Relaxed structures: Re(0001) on Ta-ended Ta2N(10−11) (ε-Fe2N structure)

The metal film is strained to fit the substrate, and the learned potential PET-MAD placed it. DFT then relaxed the substrate's upper half and the film's two nearest planes, with the rest of the film rigid.

The substrate's slab alone (18 N and 36 Ta atoms), relaxed in r2SCAN+rVV10:
54
Lattice="1.9307 -4.9132 0 12.5026 4.9132 0 0 0 29.1386" pbc="T T F"
N 4.612 -3.585 5.5
N 9.898 1.328 5.5
Ta 4.726 1.009 5.64
Ta 11.942 1.009 5.64
Ta 2.559 -3.684 5.957
N 6.355 -0.297 6.042
N 13.572 -0.297 6.042
Ta 7.845 1.229 5.957
Ta 4.801 -1.769 6.505
Ta 10.087 3.144 6.505
N 2.665 -1.759 6.614
N 9.882 -1.759 6.614
Ta 7.747 -1.654 6.89
Ta 13.033 3.26 6.89
Ta 2.764 0.173 7.452
Ta 9.98 0.173 7.452
Ta 5.882 0.456 8.083
Ta 13.099 0.456 8.083
Ta 2.876 -2.638 8.646
Ta 8.162 2.275 8.646
N 7.955 -2.501 8.883
N 13.241 2.412 8.883
Ta 5.829 -2.422 9.107
Ta 11.115 2.491 9.107
N 2.437 0.958 9.438
N 9.654 0.958 9.438
Ta 0.966 -0.565 9.728
Ta 8.183 -0.565 9.728
N 6.045 -0.46 9.996
N 11.331 4.453 9.996
Ta 3.89 -0.358 10.257
Ta 11.112 -0.357 10.256
Ta 6.243 1.523 10.901
Ta 13.474 1.514 10.872
Ta 3.906 -3.171 11.355
Ta 9.206 1.747 11.351
Ta 6.241 -1.32 11.925
Ta 11.541 3.584 11.911
N 4.097 -1.21 12.2
N 11.32 -1.212 12.218
Ta 1.952 -1.1 12.553
Ta 9.183 -1.087 12.607
N 13.015 2.243 12.801
N 7.704 -2.642 12.932
Ta 11.5 0.791 13.024
Ta 4.303 0.757 13.094
N 2.18 0.816 13.407
N 9.424 0.88 13.41
Ta 7.373 1.005 13.538
Ta 2.012 -4.031 13.57
Ta 4.313 -2.165 14.033
Ta 9.756 2.814 14.065
Ta 6.881 -1.523 14.529
Ta 12.422 3.098 14.574

The strained film alone (48 Re atoms), relaxed in r2SCAN+rVV10:
48
Lattice="1.9307 -4.9132 0 12.5026 4.9132 0 0 0 29.1386" pbc="T T F"
Re 9.523 -1.581 16.313
Re 2.797 -2.995 16.399
Re 4.406 -0.911 16.45
Re 11.151 0.503 16.541
Re 6.024 1.218 16.455
Re 13.681 -0.126 16.597
Re 10.063 2.867 16.817
Re 5.4 -3.353 16.938
Re 6.954 -1.262 16.905
Re 1.89 -0.478 16.879
Re 8.543 0.788 16.885
Re 12.804 2.404 16.923
Re 3.617 -1.863 18.707
Re 10.308 -0.634 18.713
Re 6.787 2.238 18.675
Re 2.025 -3.901 18.81
Re 5.196 0.188 18.814
Re 11.034 3.862 19.05
Re 11.914 1.32 19.163
Re 9.353 1.854 19.234
Re 6.193 -2.284 19.271
Re 1.086 -1.507 19.264
Re 7.794 -0.226 19.255
Re 2.655 0.563 19.257
Re 4.747 -2.826 21.43
Re 2.18 -2.416 21.43
Re 8.914 -1.188 21.43
Re 6.348 -0.778 21.43
Re 3.781 -0.369 21.43
Re 1.215 0.04 21.43
Re 13.082 0.45 21.43
Re 10.515 0.859 21.43
Re 7.949 1.269 21.43
Re 5.382 1.678 21.43
Re 12.116 2.906 21.43
Re 9.55 3.316 21.43
Re 1.968 -3.917 23.655
Re 6.136 -2.28 23.655
Re 3.569 -1.87 23.655
Re 1.003 -1.461 23.655
Re 10.303 -0.642 23.655
Re 7.737 -0.232 23.655
Re 5.17 0.177 23.655
Re 2.604 0.586 23.655
Re 11.904 1.405 23.655
Re 9.338 1.815 23.655
Re 6.771 2.224 23.655
Re 10.939 3.862 23.655

The substrate's slab alone (18 N and 36 Ta atoms), relaxed in r2SCAN+rVV10:
54
Lattice="1.9307 -4.9132 0 12.5026 4.9132 0 0 0 29.1386" pbc="T T F"
N 4.612 -3.585 5.5
N 9.898 1.328 5.5
Ta 4.726 1.009 5.64
Ta 11.942 1.009 5.64
Ta 2.559 -3.684 5.957
N 6.355 -0.297 6.042
N 13.572 -0.297 6.042
Ta 7.845 1.229 5.957
Ta 4.801 -1.769 6.505
Ta 10.087 3.144 6.505
N 2.665 -1.759 6.614
N 9.882 -1.759 6.614
Ta 7.747 -1.654 6.89
Ta 13.033 3.26 6.89
Ta 2.764 0.173 7.452
Ta 9.98 0.173 7.452
Ta 5.882 0.456 8.083
Ta 13.099 0.456 8.083
Ta 2.876 -2.638 8.646
Ta 8.162 2.275 8.646
N 7.955 -2.501 8.883
N 13.241 2.412 8.883
Ta 5.829 -2.422 9.107
Ta 11.115 2.491 9.107
N 2.437 0.958 9.438
N 9.654 0.958 9.438
Ta 0.966 -0.565 9.728
Ta 8.183 -0.565 9.728
N 6.045 -0.46 9.996
N 11.331 4.453 9.996
Ta 3.891 -0.363 10.254
Ta 11.107 -0.362 10.254
Ta 6.244 1.519 10.885
Ta 13.461 1.519 10.885
Ta 3.922 -3.175 11.349
Ta 9.208 1.739 11.349
Ta 6.254 -1.323 11.917
Ta 11.54 3.59 11.917
N 4.108 -1.213 12.209
N 11.325 -1.213 12.209
Ta 1.967 -1.099 12.579
Ta 9.183 -1.099 12.579
N 5.798 2.256 12.879
N 13.014 2.256 12.879
Ta 4.307 0.779 13.057
Ta 11.524 0.779 13.057
N 2.212 0.842 13.412
N 9.429 0.842 13.412
Ta 2.079 -3.953 13.543
Ta 7.365 0.961 13.543
Ta 4.386 -2.135 14.043
Ta 9.672 2.778 14.043
Ta 6.996 -1.625 14.544
Ta 12.282 3.289 14.544

The strained film alone (48 Re atoms), relaxed in r2SCAN+rVV10:
48
Lattice="1.9307 -4.9132 0 12.5026 4.9132 0 0 0 29.1386" pbc="T T F"
Re 4.992 -3.259 16.671
Re 2.425 -2.849 16.671
Re 9.159 -1.621 16.671
Re 6.593 -1.212 16.671
Re 4.026 -0.802 16.671
Re 1.46 -0.393 16.671
Re 13.327 0.017 16.671
Re 10.76 0.426 16.671
Re 8.194 0.836 16.671
Re 5.627 1.245 16.671
Re 12.361 2.473 16.671
Re 9.795 2.883 16.671
Re 2.231 -4.344 18.849
Re 6.398 -2.707 18.849
Re 3.832 -2.297 18.849
Re 1.265 -1.888 18.849
Re 10.566 -1.069 18.849
Re 8 -0.66 18.849
Re 5.433 -0.25 18.849
Re 2.867 0.159 18.849
Re 12.167 0.978 18.849
Re 9.601 1.388 18.849
Re 7.034 1.797 18.849
Re 11.202 3.435 18.849
Re 5.007 -3.254 21.221
Re 2.44 -2.845 21.221
Re 9.174 -1.616 21.221
Re 6.608 -1.207 21.221
Re 4.042 -0.798 21.221
Re 1.475 -0.388 21.221
Re 13.342 0.021 21.221
Re 10.775 0.431 21.221
Re 8.209 0.84 21.221
Re 5.643 1.25 21.221
Re 12.377 2.478 21.221
Re 9.81 2.887 21.221
Re 2.229 -4.346 23.447
Re 6.396 -2.708 23.447
Re 3.83 -2.299 23.447
Re 1.263 -1.889 23.447
Re 10.564 -1.07 23.447
Re 7.997 -0.661 23.447
Re 5.431 -0.252 23.447
Re 2.864 0.158 23.447
Re 12.165 0.977 23.447
Re 9.598 1.386 23.447
Re 7.032 1.796 23.447
Re 11.199 3.433 23.447
